Relaxed surfaces of Ba2ZnGa (P21/m)

Miller indices refer to the conventional cell with roughly a = 6.2 Å, b = 4.7 Å, c = 9.8 Å, beta = 99.4°. A slab's termination, or an adsorbate's site, needn't be the most stable one. Unless it was free, the lattice is the bulk crystal's, which may come from another functional.

A (10-1) slab (8 Ba, 4 Ga and 4 Zn atoms, net moment 2.6 μB), relaxed in r2SCAN:
16
Lattice="4.6437 0 0 0 10.8192 0 0 0 24.6224" pbc="T T F"
Ba 3.483 3.957 7.905
Ba 3.483 9.548 7.928
Zn 1.161 6.747 9.028
Ga 1.161 1.351 9.096
Ga 3.483 6.746 9.943
Zn 3.483 1.356 10.031
Ba 1.161 4.11 11.211
Ba 1.161 9.402 11.209
Ba 3.483 1.299 13.411
Ba 3.483 6.826 13.414
Zn 1.161 4.053 14.591
Ga 1.161 9.483 14.68
Ga 3.483 4.058 15.527
Zn 3.483 9.482 15.594
Ba 1.161 1.452 16.717
Ba 1.161 6.68 16.695

A (10-2) slab (12 Ba, 6 Ga and 6 Zn atoms, net moment 2 μB), relaxed in r2SCAN with the first 8 atoms held:
24
Lattice="4.6437 0 0 0 14.5936 0 0 0 26.9512" pbc="T T F"
Zn 1.161 0.809 12.041
Ba 3.483 3.84 11.965
Ga 3.483 0.507 12.84
Ba 1.161 12.166 13.005
Ba 3.483 8.779 13.946
Ga 1.161 5.844 14.111
Zn 3.483 5.542 14.91
Ba 1.161 2.511 14.986
Ba 3.483 8.584 7.918
Zn 1.161 5.915 8.098
Ba 1.161 2.674 8.52
Ga 3.483 5.248 8.847
Ba 3.483 13.355 9.803
Ga 1.161 10.459 10.021
Zn 3.483 10.174 10.897
Ba 1.161 7.158 11.027
Ba 3.483 13.786 15.924
Zn 1.161 10.77 16.054
Ga 3.483 10.485 16.931
Ba 1.161 7.589 17.148
Ga 1.161 1.102 18.104
Ba 3.483 3.677 18.431
Zn 3.483 0.436 18.853
Ba 1.161 12.361 19.033

A (100) slab (8 Ba, 4 Ga and 4 Zn atoms, net moment 2.7 μB), relaxed in r2SCAN:
16
Lattice="4.6437 0 0 0 9.7934 0 0 0 25.5853" pbc="T T F"
Ba 1.161 0.145 7.99
Ba 3.483 4.045 8.224
Zn 1.161 6.7 8.183
Ga 3.483 7.414 8.767
Ga 1.161 2.388 10.728
Ba 1.161 5.851 11.251
Zn 3.483 2.942 11.438
Ba 3.483 9.343 11.492
Ba 1.161 1.28 14.094
Zn 1.161 7.681 14.148
Ba 3.483 4.772 14.335
Ga 3.483 8.235 14.858
Ga 1.161 3.208 16.819
Zn 3.483 3.923 17.402
Ba 1.161 6.578 17.362
Ba 3.483 0.685 17.595
